Relaxed structures from a DFT study of these cases:
- Hf in place of one Ti atom in the top plane of the Ti(0001) surface
- Hf in place of one Ti atom 2.2 Å below the Ti(0001) surface
- Hf in place of one Ti atom 4.5 Å below the Ti(0001) surface

They can include metastable forms, forms that only their symmetry keeps from distorting, and reference structures, such as a clean host or a free molecule. Many lattices were held, and may come from another functional. Learned potentials proposed many of the starting structures, and made any amorphous part.

A slab (1 Hf and 41 Ti atoms), relaxed in rev-vdW-DF2 with the first 14 atoms held:
42
Lattice="7.7096 0 0 -3.8548 6.6767 0 0 0 25" pbc="T T F"
Ti 6.058 0.318 5.5
Ti 1.101 1.272 5.5
Ti 3.855 2.225 5.5
Ti -1.101 3.179 5.5
Ti 1.652 4.133 5.5
Ti 4.405 5.087 5.5
Ti -0.551 6.041 5.5
Ti 4.406 0.636 7.805
Ti -0.551 1.59 7.805
Ti 2.203 2.543 7.805
Ti 4.956 3.497 7.805
Ti 0 4.451 7.805
Ti 2.753 5.405 7.805
Ti -2.203 6.359 7.805
Ti 6.056 0.316 10.141
Ti 1.102 1.274 10.141
Ti 3.858 2.224 10.141
Ti -1.101 3.179 10.137
Ti 1.656 4.131 10.141
Ti 4.405 5.09 10.141
Ti -0.553 6.038 10.141
Ti 4.413 0.626 12.431
Ti -0.568 1.583 12.428
Ti 2.21 2.552 12.431
Ti 4.962 3.515 12.428
Ti 0.017 4.436 12.429
Ti -2.211 6.357 12.431
Ti 2.755 5.404 12.451
Ti 6.079 0.263 14.832
Ti 1.116 1.307 14.759
Ti 3.883 2.195 14.759
Ti -1.098 3.177 14.777
Ti 1.694 4.173 14.832
Ti 4.355 5.096 14.831
Ti -0.584 6.03 14.759
Ti 4.388 0.612 16.928
Ti -0.538 1.592 16.928
Ti 2.235 2.533 16.929
Ti 4.959 3.485 16.927
Ti -0.004 4.453 16.928
Ti -2.207 6.385 16.928
Hf 2.757 5.403 17.289

A slab (1 Hf and 41 Ti atoms), relaxed in rev-vdW-DF2 with the first 14 atoms held:
42
Lattice="7.7096 0 0 -3.8548 6.6767 0 0 0 25" pbc="T T F"
Ti 6.058 0.318 5.5
Ti 1.101 1.272 5.5
Ti 3.855 2.225 5.5
Ti -1.101 3.179 5.5
Ti 1.652 4.133 5.5
Ti 4.405 5.087 5.5
Ti -0.551 6.041 5.5
Ti 4.406 0.636 7.805
Ti -0.551 1.59 7.805
Ti 2.203 2.543 7.805
Ti 4.956 3.497 7.805
Ti 0 4.451 7.805
Ti 2.753 5.405 7.805
Ti -2.203 6.359 7.805
Ti 6.066 0.312 10.141
Ti 1.104 1.281 10.141
Ti 3.856 2.229 10.138
Ti -1.111 3.176 10.141
Ti 1.656 4.13 10.138
Ti 4.401 5.086 10.138
Ti -0.55 6.041 10.148
Ti 4.426 0.656 12.418
Ti -0.549 1.589 12.448
Ti 2.217 2.535 12.442
Ti 4.957 3.512 12.442
Ti 0.01 4.424 12.419
Ti 2.742 5.398 12.442
Ti -2.229 6.364 12.419
Ti 6.091 0.344 14.822
Ti 1.063 1.287 14.822
Ti 3.883 2.256 14.808
Ti -1.094 3.138 14.821
Ti 1.667 4.094 14.808
Ti 4.368 5.095 14.808
Hf -0.549 6.041 14.865
Ti 4.472 0.724 17.042
Ti -0.55 1.59 17.045
Ti 2.226 2.499 16.967
Ti 4.986 3.539 16.967
Ti 0.044 4.35 17.04
Ti 2.705 5.408 16.967
Ti -2.31 6.373 17.042

A slab (1 Hf and 41 Ti atoms), relaxed in rev-vdW-DF2 with the first 14 atoms held:
42
Lattice="7.7096 0 0 -3.8548 6.6767 0 0 0 25" pbc="T T F"
Ti 6.058 0.318 5.5
Ti 1.101 1.272 5.5
Ti 3.855 2.225 5.5
Ti -1.101 3.179 5.5
Ti 1.652 4.133 5.5
Ti 4.405 5.087 5.5
Ti -0.551 6.041 5.5
Ti 4.406 0.636 7.805
Ti -0.551 1.59 7.805
Ti 2.203 2.543 7.805
Ti 4.956 3.497 7.805
Ti 0 4.451 7.805
Ti 2.753 5.405 7.805
Ti -2.203 6.359 7.805
Ti 6.03 0.289 10.128
Ti 1.138 1.264 10.128
Ti 3.873 2.233 10.146
Ti -1.115 3.217 10.128
Ti 1.647 4.114 10.147
Ti 4.389 5.101 10.146
Ti -0.552 6.042 10.134
Ti 4.366 0.625 12.461
Hf -0.553 1.59 12.47
Ti 2.239 2.539 12.461
Ti 4.938 3.535 12.461
Ti 0.005 4.49 12.461
Ti 2.727 5.375 12.461
Ti -2.177 6.333 12.461
Ti 3.887 2.24 14.837
Ti 1.642 4.096 14.836
Ti 4.373 5.112 14.837
Ti -0.554 6.042 14.846
Ti 6.012 0.274 14.861
Ti 1.156 1.258 14.862
Ti -1.123 3.238 14.861
Ti 4.382 0.652 17.013
Ti -0.556 1.59 16.955
Ti 2.217 2.542 17.014
Ti 4.946 3.515 17.015
Ti 0.019 4.46 17.012
Ti 2.738 5.391 17.013
Ti -2.212 6.335 17.013
